Relaxed structures: InAs/In0.5Ga0.5Sb on GaSb(001)

Each layer is strained to the substrate's lattice, and an alloy is one quasirandom cell.

A superlattice of the two layers (As24Ga12In36Sb24), relaxed in r2SCAN:
96
Lattice="8.6394 0 0 0 8.6394 0 0 0 37.7533" pbc="T T T"
In 8.625 4.344 0.738
In 4.331 8.613 0.742
In 8.624 8.612 0.74
In 4.333 4.347 0.794
As 2.157 8.616 2.249
As 2.145 4.341 2.266
As 6.494 4.324 2.297
As 6.479 8.632 2.279
In 2.155 2.155 3.761
In 6.482 2.154 3.797
In 2.155 6.483 3.806
In 6.483 6.483 3.81
As 0.008 2.157 5.301
As 4.31 2.158 5.294
As 0.001 6.481 5.323
As 4.318 6.479 5.315
In 0.002 0.005 6.828
In 4.317 0.004 6.824
In 0.001 4.314 6.827
In 4.317 4.314 6.824
As 2.159 0.001 8.34
As 6.479 0.002 8.338
As 2.159 4.317 8.344
As 6.478 4.316 8.342
In 2.157 2.156 9.858
In 6.481 2.156 9.859
In 2.157 6.482 9.855
In 6.481 6.482 9.857
As 4.318 2.149 11.366
As 0.001 2.157 11.377
As 0.002 6.482 11.38
As 4.317 6.49 11.368
In 0.004 0.002 12.902
In 4.315 0.002 12.901
In 0.005 4.317 12.892
In 4.315 4.317 12.86
As 2.159 0.01 14.434
As 6.48 0.002 14.415
As 2.178 4.309 14.395
As 6.462 4.317 14.376
In 6.462 2.177 15.911
In 2.178 6.463 15.912
In 6.461 6.462 15.902
In 2.18 2.177 15.954
As 8.619 2.253 17.427
As 8.634 6.393 17.397
As 4.343 2.155 17.496
As 4.325 6.477 17.465
Ga 4.333 4.329 18.797
Ga 8.616 4.337 18.783
Ga 4.342 8.619 18.802
In 8.62 8.631 18.841
Sb 2.153 4.322 20.272
Sb 2.275 0.004 20.399
Sb 6.476 4.385 20.351
Sb 6.367 8.563 20.477
Ga 6.435 6.433 22.014
In 2.211 2.209 22.071
In 6.438 2.197 22.078
In 2.199 6.438 22.067
Sb 8.523 6.473 23.604
Sb 0.007 2.15 23.744
Sb 4.434 6.382 23.73
Sb 4.323 2.27 23.874
Ga 4.371 4.374 25.425
In 8.606 4.359 25.409
In 4.358 8.601 25.42
In 8.591 8.584 25.416
Sb 2.264 4.428 26.987
Sb 6.39 4.325 27.106
Sb 2.155 8.532 27.105
Sb 6.474 0.004 27.222
In 2.197 2.199 28.666
Ga 6.441 2.2 28.686
Ga 2.199 6.439 28.673
Ga 6.448 6.447 28.677
Sb 0.001 6.38 30.14
Sb 8.541 2.276 30.246
Sb 4.327 6.471 30.256
Sb 4.418 2.158 30.364
Ga 4.352 4.352 31.842
Ga 8.593 4.368 31.828
Ga 4.37 8.597 31.839
In 8.608 8.611 31.803
Sb 2.149 4.327 33.293
Sb 2.252 0.002 33.373
Sb 6.476 4.423 33.423
Sb 6.405 8.534 33.502
In 2.18 2.189 35.073
In 6.464 2.181 35.087
In 2.17 6.459 35.077
Ga 6.456 6.456 35.109
Sb 4.397 6.453 36.735
Sb 8.551 6.478 36.698
Sb 0.007 2.158 36.788
Sb 4.316 2.185 36.828
